Relaxed structures from a DFT study of an ordered monolayer of the aminosilane C16H37NSi (O-H* + R-SiMe2(NMe2) → O-SiMe2R* + HNMe2, R = dodecyl) on α-quartz SiO2(0001) with 9.7 geminal silanols per nm²

They can include metastable forms, forms that only their symmetry keeps from distorting, and reference structures, such as a clean host or a free molecule. Many lattices were held, and may come from another functional. Learned potentials proposed many of the starting structures, and made any amorphous part.

A slab (28 C, 76 H, 48 O and 22 Si atoms), relaxed in rev-vdW-DF2 with the first 32 atoms held:
174
Lattice="1.8398 -9.5597 0 8.2789 1.5933 0 0 0 48" pbc="T T F"
H 1.844 -8.857 1.009
O 2.138 -7.931 1
H 5.523 -5.67 1.009
O 5.818 -4.745 1
H 0.924 -4.077 1.009
O 1.219 -3.152 1
H 4.603 -0.89 1.009
O 4.898 0.035 1
H 3.874 -7.961 1.192
H 7.554 -4.774 1.192
H 2.955 -3.181 1.192
H 6.634 0.006 1.192
O 4.781 -7.693 1.441
O 8.461 -4.506 1.441
O 3.861 -2.913 1.441
O 7.541 0.274 1.441
Si 5.946 -8.591 2.098
Si 1.347 -6.998 2.098
Si 5.026 -3.811 2.098
Si 0.427 -2.218 2.098
O 6.917 -7.453 2.697
O 2.318 -5.86 2.697
O 5.997 -2.673 2.697
O 1.398 -1.08 2.697
O 9.25 -6.429 3.291
O 4.65 -4.835 3.291
O 8.33 -1.649 3.291
O 3.73 -0.056 3.291
Si 7.984 -7.227 3.89
Si 3.385 -5.634 3.89
Si 7.064 -2.447 3.89
Si 2.465 -0.854 3.89
O 3.878 -7.054 4.508
O 7.541 -3.874 4.51
O 2.954 -2.281 4.497
O 6.648 0.902 4.463
O 7.281 -6.425 5.112
O 2.663 -4.804 5.098
O 6.384 -1.602 5.119
O 1.792 -0.035 5.123
Si 3.566 -8.09 5.728
Si 7.221 -4.922 5.718
Si 2.637 -3.305 5.724
Si 6.348 -0.088 5.719
O 2.066 -7.906 6.329
O 5.728 -4.734 6.332
O 1.187 -3.032 6.413
O 4.901 0.203 6.402
O 4.656 -7.852 6.919
O 8.317 -4.728 6.906
O 3.756 -3.105 6.891
O 7.474 0.193 6.866
Si 1.367 -7.03 7.512
Si 5.059 -3.837 7.516
Si 6 -8.49 7.575
Si 0.49 -2.092 7.553
O 2.427 -5.896 7.994
O 6.154 -2.737 7.996
O 1.537 -0.999 8.146
O 6.959 -7.329 8.192
O 9.294 -6.348 8.818
O 4.665 -4.752 8.812
O 8.287 -1.369 8.84
O 3.8 0.11 8.84
Si 3.372 -5.624 9.296
Si 7.095 -2.379 9.276
Si 8.002 -7.143 9.446
Si 2.606 -0.851 9.377
O 3.395 -2.218 9.811
O 7.962 -3.631 9.862
O 3.973 -6.941 10.029
H 7.587 -4.529 10.06
H 2.942 -3.078 10.054
O 6.716 1.066 10.138
H 3.503 -7.781 10.214
H 1.494 -4.816 10.231
H 6.302 0.171 10.184
O 2.473 -4.664 10.314
H 5.158 -1.858 10.278
O 6.122 -1.637 10.386
O 7.34 -6.153 10.582
O 1.885 -0.177 10.683
H 5.316 -4.262 12.013
H 1.037 -2.948 11.973
H 4.746 -5.944 12.143
H 9.456 -4.754 12.105
H 7.93 -0.242 12.134
Si 7.215 -5.863 12.251
H 3.78 -2.108 12.276
Si 1.843 -0.631 12.318
H 8.168 -3.558 12.375
C 5.482 -5.223 12.529
C 0.658 -2.065 12.516
H 4.302 -0.44 12.451
C 8.517 -4.564 12.651
H 8.301 -8.023 12.764
C 3.568 -1.176 12.833
H 2.146 -8.326 12.934
H 3.85 -7.835 13.103
C 3.142 -8.667 13.254
H 6.61 -8.043 13.274
C 7.522 -7.419 13.266
H 5.287 -5.069 13.605
H 0.572 -2.354 13.578
H 8.762 -4.542 13.722
H 5.43 -2.791 13.768
H 5.977 -1.16 14.103
H 3.096 -8.876 14.336
C 3.857 -1.448 14.322
C 5.296 -1.95 14.471
C 7.971 -7.094 14.705
H 8.79 -6.357 14.664
H 3.151 -2.208 14.716
H 7.214 0.61 14.777
H 3.702 -0.535 14.93
H 7.207 -3.768 15.02
H 7.153 -6.603 15.268
H 7.821 -2.138 15.254
C 6.66 1.256 15.483
C 7.209 -2.926 15.735
H 9.402 -4.533 15.939
C 5.772 -2.408 15.852
H 5.826 0.643 15.87
H 1.904 -8.777 16.215
H 5.108 -3.207 16.238
H 1.605 -4.461 16.265
H 0.469 -1.764 16.325
C 9.457 -7.918 16.614
H 5.719 -1.578 16.583
H 3.368 -6.926 16.747
C 1.102 -5.339 16.717
C 7.922 -3.377 17.01
H 3.83 -5.25 17.067
C 8.398 0.451 17.174
H 8.917 -7.392 17.423
H 1.951 -0.034 17.412
C 3.368 -6.144 17.533
H 7.399 -4.247 17.45
H 2.464 -2.515 17.52
H 5.613 -7.823 17.566
H 6.126 -6.143 17.759
H 7.888 -2.575 17.771
H 7.728 -0.199 17.769
C 1.921 -5.816 17.916
C 1.335 -0.739 18.006
C 5.658 -6.991 18.296
H 1.445 -6.712 18.359
C 2.207 -1.923 18.421
H 4.076 -0.842 18.457
C 4.235 -6.603 18.705
H 1.916 -5.042 18.705
H 4.576 -3.32 18.655
H 1.011 -0.181 18.905
H 1.626 -2.6 19.077
C 3.497 -1.508 19.127
H 7.536 -7.71 19.172
H 3.754 -7.467 19.203
H 6.258 -1.633 19.444
C 6.529 -7.392 19.487
H 4.282 -5.799 19.464
C 4.375 -2.688 19.541
H 6.747 -4.095 19.702
H 6.076 -8.23 20.041
H 3.25 -0.903 20.02
H 6.646 -6.552 20.19
C 5.704 -2.265 20.166
H 3.818 -3.327 20.254
H 8.496 -2.413 20.425
C 6.582 -3.445 20.58
H 5.512 -1.622 21.047
C 7.93 -3.015 21.156
H 6.039 -4.061 21.32
H 8.553 -3.881 21.427
H 7.798 -2.398 22.06

A slab (28 C, 80 H, 60 O and 27 Si atoms), relaxed in rev-vdW-DF2 with the first 40 atoms held:
195
Lattice="6.4392 -11.153 0 8.2789 1.5933 0 0 0 48" pbc="T T F"
H 6.443 -10.45 1.009
O 6.738 -9.525 1
H 10.122 -7.263 1.009
O 10.417 -6.338 1
H 5.523 -5.67 1.009
O 5.818 -4.745 1
H 9.203 -2.483 1.009
O 9.497 -1.558 1
H 4.603 -0.89 1.009
O 4.898 0.035 1
H 8.474 -9.554 1.192
H 12.153 -6.367 1.192
H 7.554 -4.774 1.192
H 2.955 -3.181 1.192
H 6.634 0.006 1.192
O 9.381 -9.286 1.441
O 4.781 -7.693 1.441
O 8.461 -4.506 1.441
O 3.861 -2.913 1.441
O 7.541 0.274 1.441
Si 10.546 -10.185 2.098
Si 5.946 -8.591 2.098
Si 9.626 -5.405 2.098
Si 5.026 -3.812 2.098
Si 8.706 -0.625 2.098
O 11.517 -9.046 2.697
O 6.917 -7.453 2.697
O 10.597 -4.266 2.697
O 5.997 -2.673 2.697
O 1.398 -1.08 2.697
O 5.57 -9.615 3.291
O 9.25 -6.429 3.291
O 4.65 -4.835 3.291
O 8.33 -1.649 3.291
O 3.73 -0.056 3.291
Si 12.584 -8.82 3.89
Si 7.984 -7.227 3.89
Si 3.385 -5.634 3.89
Si 7.064 -2.447 3.89
Si 2.465 -0.854 3.89
O 8.484 -8.642 4.518
O 12.144 -5.476 4.484
O 7.554 -3.868 4.5
O 2.959 -2.288 4.467
O 6.612 0.901 4.499
O 11.877 -8.013 5.109
O 7.274 -6.389 5.101
O 11.004 -3.217 5.129
O 6.358 -1.62 5.114
O 1.792 -0.032 5.12
Si 8.18 -9.683 5.737
Si 11.819 -6.507 5.702
Si 7.248 -4.891 5.731
Si 2.675 -3.295 5.713
Si 6.313 -0.116 5.738
O 6.679 -9.481 6.337
O 10.332 -6.307 6.326
O 5.798 -4.626 6.42
O 9.473 -1.5 6.355
O 4.872 0.13 6.455
O 9.271 -9.46 6.93
O 4.638 -7.889 6.884
O 8.377 -4.661 6.884
O 3.795 -3.002 6.864
O 7.454 0.114 6.877
Si 5.976 -8.574 7.492
Si 9.678 -5.399 7.511
Si 8.781 -0.572 7.5
Si 10.575 -10.145 7.625
Si 5.095 -3.685 7.557
O 7.018 -7.426 7.967
O 10.794 -4.33 8.011
O 1.554 -1.041 8.004
O 6.154 -2.594 8.139
O 11.599 -9.025 8.218
O 5.604 -9.469 8.804
O 9.258 -6.289 8.808
O 8.398 -1.435 8.828
O 4.622 -4.544 8.852
O 3.712 0.106 8.917
Si 7.961 -7.163 9.278
Si 3.427 -5.543 9.308
Si 12.628 -8.704 9.44
Si 7.198 -2.385 9.384
Si 2.425 -0.791 9.371
O 7.979 -3.718 9.924
O 8.559 -8.467 9.998
O 4.295 -6.766 9.963
H 7.539 -4.603 10.101
O 3.038 -2.094 10.102
H 8.14 -9.354 10.157
H 12.211 -6.077 10.16
H 2.617 -2.98 10.219
O 6.898 1.157 10.162
H 6.092 -6.351 10.254
O 7.073 -6.191 10.293
H 9.753 -3.411 10.3
H 6.513 0.259 10.307
O 10.716 -3.173 10.376
H 0.515 -0.12 10.384
O 1.476 0.117 10.386
O 11.915 -7.731 10.545
O 6.459 -1.625 10.633
H 9.643 -5.953 11.596
H 10.169 -9.852 11.736
H 4.594 -3.95 11.658
H 6.197 -4.669 12.028
Si 11.345 -7.674 12.148
H 11.133 -5.156 12.178
Si 6.21 -2.152 12.237
C 10.479 -6.029 12.311
C 5.486 -3.875 12.298
H 5.751 -7.767 12.372
C 10.127 -9.05 12.487
H 9.103 -8.648 12.469
H 4.01 -1.034 12.502
H 8.639 -2.59 12.627
H 8.556 -0.079 12.62
H 5.354 0.082 12.885
H 13.5 -8.587 12.987
C 5 -0.954 12.979
C 7.837 -2.061 13.178
C 12.841 -7.75 13.295
H 10.048 -5.972 13.321
H 5.162 -4.068 13.337
C 5.361 -8.032 13.374
H 10.31 -9.498 13.474
H 7.486 -6.328 13.479
C 8.28 -0.633 13.538
H 4.681 -7.205 13.656
H 7.273 -8.808 14.045
H 1.844 -0.182 14.034
H 7.43 -0.08 13.982
H 2.05 -2.676 14.095
H 7.688 -2.643 14.11
H 4.883 -1.165 14.056
H 12.471 -8.02 14.305
C 6.529 -8.053 14.363
C 7.196 -6.681 14.489
C 9.442 -0.579 14.53
H 9.078 -4.762 14.558
H 6.45 -5.949 14.859
C 1.531 -0.745 14.935
H 9.199 -7.329 14.979
H 11.142 -3.472 15.182
H 9.649 -9.852 15.342
H 0.629 -0.228 15.32
H 6.165 -8.383 15.357
C 8.427 -6.652 15.395
H 9.172 -1.161 15.432
C 9.011 -5.245 15.552
H 3.504 -1.278 15.617
H 11.068 -5.906 15.685
H 4.971 -3.733 15.826
C 2.645 -0.683 15.979
H 8.31 -4.617 16.131
C 10.387 -5.211 16.216
C 11.011 -3.815 16.227
C 9.556 -10.415 16.288
H 11.341 -8.342 16.398
H 8.178 -7.066 16.39
H 5.221 0.278 16.4
H 4.759 -6.102 16.536
H 7.002 -2.361 16.477
H 10.306 -3.1 16.693
H 8.786 -9.881 16.875
C 4.738 -3.968 16.885
H 2.311 -1.179 16.912
C 4.072 -5.342 16.958
C 4.457 0.789 17.02
H 13.491 -9.337 17.19
H 4.022 -3.192 17.215
C 11.37 -8.945 17.327
H 10.311 -5.597 17.251
H 4.896 -8.429 17.373
H 6.692 -4.696 17.444
C 6.743 -2.531 17.537
C 6.017 -3.864 17.716
C 12.78 -8.892 17.915
H 6.112 -1.688 17.86
H 10.658 -8.459 18.022
H 3.925 -5.625 18.019
H 4.392 0.209 17.962
H 7.074 -9.457 18.073
H 7.679 -2.493 18.117
C 13.241 -7.48 18.271
H 6.796 -6.946 18.295
H 12.827 -9.532 18.818
C 6.387 -9.022 18.822
H 5.771 -4.016 18.783
H 12.544 -7.04 19.01
C 6.843 -7.607 19.176
H 7.879 -7.593 19.55
H 6.458 -9.672 19.714
H 6.199 -7.164 19.953

A slab (28 C, 80 H, 60 O and 27 Si atoms), relaxed in rev-vdW-DF2 with the first 40 atoms held:
195
Lattice="6.4392 -11.153 0 8.2789 1.5933 0 0 0 48" pbc="T T F"
H 6.443 -10.45 1.009
O 6.738 -9.525 1
H 10.122 -7.263 1.009
O 10.417 -6.338 1
H 5.523 -5.67 1.009
O 5.818 -4.745 1
H 9.203 -2.483 1.009
O 9.497 -1.558 1
H 4.603 -0.89 1.009
O 4.898 0.035 1
H 8.474 -9.554 1.192
H 12.153 -6.367 1.192
H 7.554 -4.774 1.192
H 2.955 -3.181 1.192
H 6.634 0.006 1.192
O 9.381 -9.286 1.441
O 4.781 -7.693 1.441
O 8.461 -4.506 1.441
O 3.861 -2.913 1.441
O 7.541 0.274 1.441
Si 10.546 -10.185 2.098
Si 5.946 -8.591 2.098
Si 9.626 -5.405 2.098
Si 5.026 -3.812 2.098
Si 8.706 -0.625 2.098
O 11.517 -9.046 2.697
O 6.917 -7.453 2.697
O 10.597 -4.266 2.697
O 5.997 -2.673 2.697
O 1.398 -1.08 2.697
O 5.57 -9.615 3.291
O 9.25 -6.429 3.291
O 4.65 -4.835 3.291
O 8.33 -1.649 3.291
O 3.73 -0.056 3.291
Si 12.584 -8.82 3.89
Si 7.984 -7.227 3.89
Si 3.385 -5.634 3.89
Si 7.064 -2.447 3.89
Si 2.465 -0.854 3.89
O 8.488 -8.661 4.462
O 12.129 -5.475 4.492
O 7.549 -3.865 4.525
O 2.948 -2.289 4.485
O 6.638 0.914 4.502
O 11.879 -7.991 5.116
O 7.309 -6.409 5.122
O 10.965 -3.233 5.113
O 6.357 -1.607 5.102
O 1.801 -0.031 5.127
Si 8.194 -9.667 5.705
Si 11.834 -6.485 5.736
Si 7.251 -4.909 5.743
Si 2.63 -3.32 5.705
Si 6.337 -0.11 5.733
O 6.711 -9.45 6.335
O 9.422 -1.531 6.329
O 5.754 -4.724 6.361
O 4.887 0.157 6.424
O 10.397 -6.236 6.46
O 9.306 -9.385 6.865
O 4.702 -7.832 6.867
O 8.348 -4.683 6.931
O 3.732 -3.104 6.883
O 7.47 0.115 6.885
Si 6.031 -8.519 7.484
Si 5.054 -3.804 7.509
Si 8.768 -0.627 7.516
Si 10.614 -10.055 7.553
Si 9.654 -5.36 7.627
O 7.09 -7.408 8.001
O 6.118 -2.675 7.982
O 1.614 -1.16 8.019
O 11.658 -8.941 8.119
O 10.663 -4.226 8.22
O 5.644 -9.388 8.805
O 4.652 -4.668 8.834
O 8.349 -1.522 8.809
O 9.237 -6.26 8.923
O 3.717 0.235 8.854
Si 12.717 -8.741 9.349
Si 7.053 -2.391 9.293
Si 2.519 -0.76 9.315
Si 7.952 -7.161 9.376
Si 3.391 -5.498 9.46
O 7.066 1.069 9.853
O 3.373 -1.971 10.012
H 6.623 0.19 10.046
O 8.567 -8.457 10.116
O 7.645 -3.677 10.055
H 8.155 -9.346 10.235
O 4.099 -6.793 10.178
H 7.238 -4.575 10.183
H 3.005 -2.877 10.187
H 12.002 -6.106 10.294
H 5.188 -1.567 10.277
O 6.166 -1.397 10.284
H 0.553 -0.211 10.252
H 6.031 -6.486 10.371
O 6.991 -6.252 10.381
O 1.514 0.023 10.365
O 11.99 -7.985 10.61
O 2.657 -4.532 10.562
H 8.481 -1.28 11.658
H 9.463 -5.168 11.893
H 4.088 0.735 11.891
H 6.172 -10.153 11.982
H 5.784 0.175 12.059
Si 12.031 -8.47 12.245
Si 10.374 -2.843 12.169
H 1.654 -1.961 12.164
C 9.351 -1.286 12.332
C 5.045 0.907 12.414
H 8.257 -4.047 12.538
C 9.319 -4.331 12.592
H 4.748 -6.019 12.706
C 13.805 -8.228 12.816
H 9.808 -7.507 12.802
H 4.284 -3.505 12.773
H 5.73 -8.739 12.927
H 11.116 -6.309 13.032
C 10.843 -7.366 13.154
H 1.422 0.033 13.238
C 3.616 -4.242 13.265
H 8.961 -1.25 13.367
H 4.874 0.699 13.48
C 4.407 -5.506 13.626
H 9.532 -4.697 13.609
H 6.802 -6.938 13.954
H 6.283 -4.504 14.014
C 14.249 -8.982 14.084
H 3.743 -6.222 14.147
H 7.406 1.139 14.077
C 7.496 -10.649 14.17
H 7.908 -9.623 14.161
H 10.879 -7.594 14.233
H 3.275 -3.749 14.198
H 3.295 -1.018 14.239
C 5.615 -5.226 14.522
C 6.411 -6.48 14.884
H 5.37 -1.995 14.949
H 13.834 -8.494 14.988
H 3.591 0.529 15.029
H 8.694 -7.926 15.178
C 3.133 -0.465 15.185
H 5.734 -7.232 15.339
H 8.224 -5.426 15.375
H 5.27 -4.724 15.447
C 1.63 -0.261 15.365
H 7.609 -2.962 15.48
H 1.125 -1.243 15.458
H 5.804 -0.417 15.607
C 7.58 -6.202 15.83
H 9.935 -3.895 15.933
C 5.359 -1.395 15.88
H 8.061 -1.328 15.977
C 8.429 -7.435 16.133
H 10.766 -8.87 16.17
H 10.382 -2.211 16.21
H 7.865 -10.867 16.304
H 10.298 -6.371 16.321
C 3.902 -1.173 16.3
C 7.672 -2.293 16.36
H 3.431 -2.147 16.534
H 7.829 -8.174 16.7
C 10.045 -3.13 16.725
H 7.198 -5.767 16.774
C 9.718 -7.122 16.894
C 6.262 -2.067 16.913
H 12.958 -9.807 17.051
C 10.594 -8.352 17.134
H 12.498 -7.325 17.115
H 3.791 -5.388 17.229
H 5.825 -3.036 17.224
H 3.86 -0.576 17.231
C 8.678 -2.865 17.359
C 11.111 -3.574 17.726
H 10.048 -9.076 17.77
C 11.948 -8.032 17.769
H 8.285 -3.805 17.791
H 6.315 -1.444 17.826
H 9.477 -6.644 17.862
H 6.453 -9.886 17.953
C 12.808 -9.273 18.01
H 8.707 0.347 17.979
H 8.797 -2.163 18.206
H 10.797 -4.484 18.262
H 3.016 -4.383 18.479
C 14.172 -8.966 18.629
H 12.258 -9.975 18.666
H 11.792 -7.5 18.727
C 8.555 0.928 18.903
H 1.27 -0.424 19.313
H 14.029 -8.402 19.569
H 8.044 0.273 19.628

A slab (28 C, 80 H, 60 O and 27 Si atoms), relaxed in rev-vdW-DF2 with the first 40 atoms held:
195
Lattice="6.4392 -11.153 0 8.2789 1.5933 0 0 0 48" pbc="T T F"
H 6.443 -10.45 1.009
O 6.738 -9.525 1
H 10.122 -7.263 1.009
O 10.417 -6.338 1
H 5.523 -5.67 1.009
O 5.818 -4.745 1
H 9.203 -2.483 1.009
O 9.497 -1.558 1
H 4.603 -0.89 1.009
O 4.898 0.035 1
H 8.474 -9.554 1.192
H 12.153 -6.367 1.192
H 7.554 -4.774 1.192
H 2.955 -3.181 1.192
H 6.634 0.006 1.192
O 9.381 -9.286 1.441
O 4.781 -7.693 1.441
O 8.461 -4.506 1.441
O 3.861 -2.913 1.441
O 7.541 0.274 1.441
Si 10.546 -10.185 2.098
Si 5.946 -8.591 2.098
Si 9.626 -5.405 2.098
Si 5.026 -3.812 2.098
Si 8.706 -0.625 2.098
O 11.517 -9.046 2.697
O 6.917 -7.453 2.697
O 10.597 -4.266 2.697
O 5.997 -2.673 2.697
O 1.398 -1.08 2.697
O 5.57 -9.615 3.291
O 9.25 -6.429 3.291
O 4.65 -4.835 3.291
O 8.33 -1.649 3.291
O 3.73 -0.056 3.291
Si 12.584 -8.82 3.89
Si 7.984 -7.227 3.89
Si 3.385 -5.634 3.89
Si 7.064 -2.447 3.89
Si 2.465 -0.854 3.89
O 8.484 -8.639 4.525
O 12.139 -5.478 4.481
O 7.55 -3.865 4.51
O 2.976 -2.286 4.46
O 6.617 0.902 4.498
O 11.877 -8.015 5.111
O 7.268 -6.391 5.096
O 11.002 -3.218 5.126
O 6.348 -1.615 5.108
O 1.799 -0.029 5.124
Si 8.187 -9.68 5.749
Si 11.816 -6.508 5.701
Si 7.233 -4.897 5.732
Si 2.678 -3.294 5.701
Si 6.306 -0.113 5.735
O 10.327 -6.311 6.325
O 9.466 -1.483 6.309
O 6.69 -9.476 6.359
O 5.775 -4.645 6.41
O 4.877 0.158 6.462
O 9.282 -9.449 6.94
O 4.638 -7.886 6.877
O 8.354 -4.678 6.896
O 3.782 -3.015 6.869
O 7.44 0.104 6.884
Si 5.974 -8.56 7.501
Si 9.665 -5.41 7.51
Si 8.781 -0.578 7.474
Si 10.581 -10.136 7.648
Si 5.078 -3.713 7.557
O 7.01 -7.403 7.977
O 10.768 -4.322 7.999
O 1.531 -1.032 7.983
O 6.152 -2.633 8.127
O 11.588 -9.024 8.293
O 5.595 -9.44 8.819
O 9.264 -6.296 8.818
O 8.433 -1.493 8.778
O 4.609 -4.58 8.851
O 3.714 0.071 8.905
Si 7.971 -7.183 9.284
Si 3.416 -5.588 9.3
Si 2.425 -0.827 9.342
Si 7.2 -2.386 9.355
Si 12.664 -8.719 9.483
O 8.582 -8.521 9.933
O 4.29 -6.832 9.901
O 7.937 -3.706 9.98
O 3.047 -2.177 9.984
H 8.143 -9.383 10.145
H 7.511 -4.597 10.143
O 6.992 1.134 10.121
H 12.193 -6.108 10.188
H 2.582 -3.027 10.166
H 6.638 0.21 10.217
H 6.12 -6.396 10.293
O 7.098 -6.234 10.337
H 9.747 -3.475 10.313
O 10.715 -3.27 10.415
H 0.522 -0.174 10.365
O 1.491 0.039 10.403
O 6.468 -1.502 10.523
O 11.997 -7.814 10.679
H 4.766 -3.871 11.487
H 4.425 0.127 11.626
Si 5.943 -1.79 12.115
H 9.209 -7.373 12.242
H 6.35 -4.266 12.231
C 5.482 -3.591 12.276
H 3.529 -1.231 12.323
H 9.588 -9.102 12.387
Si 11.681 -7.704 12.351
H 11.305 -5.224 12.378
C 4.47 -0.665 12.392
H 8.914 -2.636 12.486
H 4.75 -7.185 12.636
H 6.57 -10.341 12.741
C 9.893 -8.096 12.712
C 12.004 -5.931 12.852
H 7.8 -0.371 12.87
H 12.707 -9.865 13.022
H 4.982 -3.748 13.242
C 7.362 -1.313 13.258
C 12.771 -8.828 13.388
H 4.513 -0.176 13.376
C 8.479 -2.345 13.46
C 5.964 -10.039 13.616
H 2.818 -4.776 13.589
H 6.082 -8.942 13.7
H 9.753 -8.035 13.805
H 11.852 -5.86 13.943
H 8.056 -3.274 13.891
H 1.769 -2.521 13.93
H 2.095 0.179 14.129
H 6.924 -1.048 14.241
H 12.248 -8.84 14.368
C 9.605 -1.843 14.371
H 4.946 -5.421 14.533
C 10.697 -2.891 14.578
C 6.539 -10.69 14.882
H 8.134 0.978 14.882
C 8.05 -10.522 15.016
H 8.308 -9.446 14.982
H 10.245 -3.81 15.002
H 7.322 -5.806 15.053
H 4.014 -3.101 15.072
H 9.179 -1.539 15.347
H 4.052 -0.615 15.384
C 3.58 -4.041 15.472
H 9.751 -6.339 15.589
C 4.67 -5.113 15.558
H 6.03 -10.262 15.768
H 6.3 -3.728 15.916
H 4.251 -6.02 16.033
H 10.556 -10.148 16.085
H 12.171 -7.016 16.146
C 7.054 -5.746 16.127
C 5.944 -4.706 16.298
C 2.202 0.008 16.283
C 3.73 -0.02 16.259
H 6.662 -6.747 16.397
H 6.128 -1.313 16.448
H 1.825 -1.028 16.394
H 3.209 -3.79 16.483
C 9.452 -6.445 16.651
H 8.662 -4.433 16.748
H 9.082 -7.485 16.76
C 8.314 -5.466 16.946
H 8.285 -10.592 17.174
C 11.836 -7.18 17.185
H 6.35 0.263 17.218
H 11.539 -8.239 17.272
H 5.726 -4.556 17.373
H 8.278 -2.134 17.423
C 5.902 -0.739 17.369
C 10.677 -6.251 17.544
H 11.011 -5.199 17.477
C 4.384 -0.611 17.506
H 3.953 -1.612 17.7
H 12.706 -7.022 17.843
H 8.066 -5.502 18.025
H 8.562 -0.606 18.268
H 10.472 -3.071 18.375
C 8.085 -1.601 18.375
H 4.138 0.007 18.391
H 10.386 -6.407 18.6
C 6.577 -1.429 18.554
H 6.114 -2.424 18.701
H 2.486 -3.151 19.263
C 10.26 -2.537 19.316
C 8.755 -2.367 19.516
H 6.378 -0.858 19.48
H 8.278 -3.361 19.609
H 10.721 -3.11 20.135
H 8.561 -1.845 20.47
